Relaxed crystal structures

TiS (P63/mmc), relaxed in PBE:
{"group": "P6_3/mmc", "cell": {"a": 3.258, "c": 6.467}, "sites": [["Ti", "2a", 0, 0, 0], ["S", "2c", "1/3", "2/3", 0.25]]}

Ti5S8 (C2/m), relaxed in r2SCAN:
{"group": "C2/m", "cell": {"a": 11.883, "b": 6.882, "c": 8.33, "beta": 136.17}, "sites": [["Ti", "2a", 0, 0, 0], ["Ti", "4i", 0.2451, 0, 0.501], ["Ti", "4h", 0, 0.2356, 0.5], ["S", "4i", 0.2951, 0, 0.2599], ["S", "4i", 0.7915, 0, 0.2502], ["S", "8j", 0.5385, 0.2509, 0.2467]]}

Ti5S8 (P-3m1), relaxed in r2SCAN:
{"group": "P-3m1", "cell": {"a": 6.856, "c": 5.84}, "sites": [["Ti", "1a", 0, 0, 0], ["Ti", "1b", 0, 0, 0.5], ["Ti", "3e", 0.5, 0, 0], ["S", "2d", "1/3", "2/3", 0.2336], ["S", "6i", 0.1666, 0.8334, 0.7486]]}

Ti5S8 (P-3m1), no spin, relaxed in r2SCAN:
{"group": "P-3m1", "cell": {"a": 6.848, "c": 5.826}, "sites": [["Ti", "1a", 0, 0, 0], ["Ti", "1b", 0, 0, 0.5], ["Ti", "3e", 0.5, 0, 0], ["S", "2d", "1/3", "2/3", 0.2342], ["S", "6i", 0.1668, 0.8332, 0.7475]]}

Ti2S3 (Cmc21), relaxed in r2SCAN:
{"group": "Cmc2_1", "cell": {"a": 10.29, "b": 5.953, "c": 11.458}, "sites": [["Ti", "4a", 0, 0.6745, 0.124], ["Ti", "8b", 0.3298, 0.6637, 0.1275], ["Ti", "4a", 0, 0.667, 0.3938], ["S", "4a", 0, -0.0034, 0.0011], ["S", "8b", 0.3299, 0.0018, 0.001], ["S", "4a", 0, 0.338, 0.2496], ["S", "8b", 0.3351, 0.3308, 0.2542]]}

Ti2S3 (R-3), no spin, relaxed in r2SCAN:
{"group": "R-3", "cell": {"a": 5.946, "c": 17.325}, "sites": [["Ti", "3a", 0, 0, 0], ["Ti", "3b", 0, 0, 0.5], ["Ti", "6c", 0, 0, 0.3337], ["S", "18f", 0.3356, 0.0018, 0.2497]]}

Ti2S3 (R-3c), relaxed in r2SCAN:
{"group": "R-3c", "cell": {"a": 6.052, "c": 16.865}, "sites": [["Ti", "12c", 0, 0, 0.3343], ["S", "18e", 0.3283, 0, 0.25]]}

Ti2S3 (R-3), relaxed in r2SCAN:
{"group": "R-3", "cell": {"a": 5.951, "c": 34.688}, "sites": [["Ti", "3a", 0, 0, 0], ["Ti", "6c", 0, 0, 0.083], ["Ti", "6c", 0, 0, 0.1669], ["Ti", "6c", 0, 0, 0.3333], ["Ti", "3b", 0, 0, 0.5], ["S", "18f", 0.3349, 0, 0.0419], ["S", "18f", 0.6659, -0.0022, 0.1249]]}

ScTi4S4 (Cm), relaxed in r2SCAN:
{"group": "Cm", "cell": {"a": 13.814, "b": 3.425, "c": 9.202, "beta": 133.9}, "sites": [["Ti", "2a", 0, 0, 0], ["Sc", "2a", 0.3873, 0, 0.1141], ["Ti", "2a", 0.3087, 0, 0.6828], ["Ti", "2a", 0.6055, 0, 0.9003], ["Ti", "2a", 0.6973, 0, 0.3303], ["S", "2a", 0.2401, 0, 0.1776], ["S", "2a", 0.0765, 0, 0.3434], ["S", "2a", 0.7531, 0, 0.824], ["S", "2a", 0.9291, 0, 0.6621]]}

ScTi3S6 (R-3), relaxed in r2SCAN:
{"group": "R-3", "cell": {"a": 6.132, "c": 17.24}, "sites": [["Sc", "3a", 0, 0, 0], ["Ti", "3b", 0, 0, 0.5], ["Ti", "6c", 0, 0, 0.3355], ["S", "18f", 0.3248, -0.0111, 0.25]]}

ScTi3S6 (P1), relaxed in r2SCAN:
{"group": "P1", "cell": {"a": 6.053, "b": 6.076, "c": 11.911, "alpha": 85.2, "beta": 99.84, "gamma": 120.03}, "sites": [["Ti", "1a", 0, 0, 0], ["Sc", "1a", 0.5033, -0.0023, 0.5052], ["Ti", "1a", 0.0815, 0.0009, 0.2441], ["Sc", "1a", 0.4162, 0.6661, 0.2453], ["Ti", "1a", 0.7514, 0.3353, 0.2472], ["Ti", "1a", 0.9295, -0.001, 0.7566], ["Ti", "1a", 0.5895, 0.3442, 0.7569], ["Ti", "1a", 0.2455, 0.6538, 0.7567], ["S", "1a", 0.0293, 0.3226, 0.1216], ["S", "1a", 0.719, 0.6654, 0.1218], ["S", "1a", 0.3765, 0.012, 0.1225], ["S", "1a", 0.7987, 0.0113, 0.3697], ["S", "1a", 0.1166, 0.6692, 0.3697], ["S", "1a", 0.4583, 0.3269, 0.3693], ["S", "1a", 0.962, 0.6676, 0.8796], ["S", "1a", 0.2939, 0.332, 0.8797], ["S", "1a", 0.6303, -0.0007, 0.8748], ["S", "1a", 0.2152, -0.0021, 0.6362], ["S", "1a", 0.881, 0.3328, 0.6353], ["S", "1a", 0.5464, 0.6636, 0.6348]]}

ScTi3S6 (P1), relaxed in PBE:
{"group": "P1", "cell": {"a": 6.015, "b": 6.034, "c": 12.006, "alpha": 85.29, "beta": 99.64, "gamma": 120.06}, "sites": [["Ti", "1a", 0, 0, 0], ["Sc", "1a", 0.5019, -0.0029, 0.5036], ["Ti", "1a", 0.0801, 0.0004, 0.2443], ["Sc", "1a", 0.4156, 0.6668, 0.2452], ["Ti", "1a", 0.7513, 0.3349, 0.2475], ["Ti", "1a", 0.922, -0.0019, 0.757], ["Ti", "1a", 0.5854, 0.3355, 0.7563], ["Ti", "1a", 0.2489, 0.6621, 0.7562], ["S", "1a", 0.0278, 0.3235, 0.1204], ["S", "1a", 0.7167, 0.6637, 0.1205], ["S", "1a", 0.3767, 0.0124, 0.1213], ["S", "1a", 0.8005, 0.0112, 0.3705], ["S", "1a", 0.1139, 0.6671, 0.3701], ["S", "1a", 0.4575, 0.3281, 0.3695], ["S", "1a", 0.96, 0.6649, 0.8794], ["S", "1a", 0.2944, 0.3339, 0.8793], ["S", "1a", 0.625, -0.0007, 0.8773], ["S", "1a", 0.211, -0.0023, 0.6348], ["S", "1a", 0.8805, 0.3351, 0.6348], ["S", "1a", 0.5428, 0.6603, 0.6344]]}

Ti7S12 (P-1), relaxed in r2SCAN:
{"group": "P-1", "cell": {"a": 6.861, "b": 9.072, "c": 6.74, "alpha": 84.67, "beta": 120.67, "gamma": 100.88}, "sites": [["Ti", "1a", 0, 0, 0], ["Ti", "2i", 0.2483, -0.0078, 0.4999], ["Ti", "2i", 0.0765, 0.3379, 0.4991], ["Ti", "2i", 0.5922, 0.3413, 0.4978], ["S", "2i", 0.183, 0.2202, 0.2561], ["S", "2i", 0.6829, 0.2239, 0.2549], ["S", "2i", 0.0145, 0.5553, 0.2533], ["S", "2i", 0.5202, 0.5572, 0.2606], ["S", "2i", 0.8457, 0.8878, 0.2479], ["S", "2i", 0.3459, 0.8872, 0.2484]]}

ScTi3S6 (Cmc21), relaxed in r2SCAN:
{"group": "Cmc2_1", "cell": {"a": 10.386, "b": 6.04, "c": 12.144}, "sites": [["Ti", "4a", 0, 0.6847, 0.121], ["Ti", "8b", 0.3436, 0.6544, 0.1275], ["Sc", "4a", 0, 0.6619, 0.3852], ["S", "4a", 0, -0.0066, -0.0004], ["S", "8b", 0.3314, -0.0059, 0.0101], ["S", "4a", 0, 0.3358, 0.2442], ["S", "8b", 0.3342, 0.3263, 0.2435]]}

ScTi3S6 (C2/m), relaxed in r2SCAN:
{"group": "C2/m", "cell": {"a": 6.017, "b": 10.414, "c": 6.324, "beta": 108.31}, "sites": [["Sc", "2a", 0, 0, 0], ["Ti", "2d", 0, 0.5, 0.5], ["Ti", "4h", 0, 0.1732, 0.5], ["S", "4i", 0.7576, 0, 0.2664], ["S", "8j", 0.2545, 0.1675, 0.2582]]}
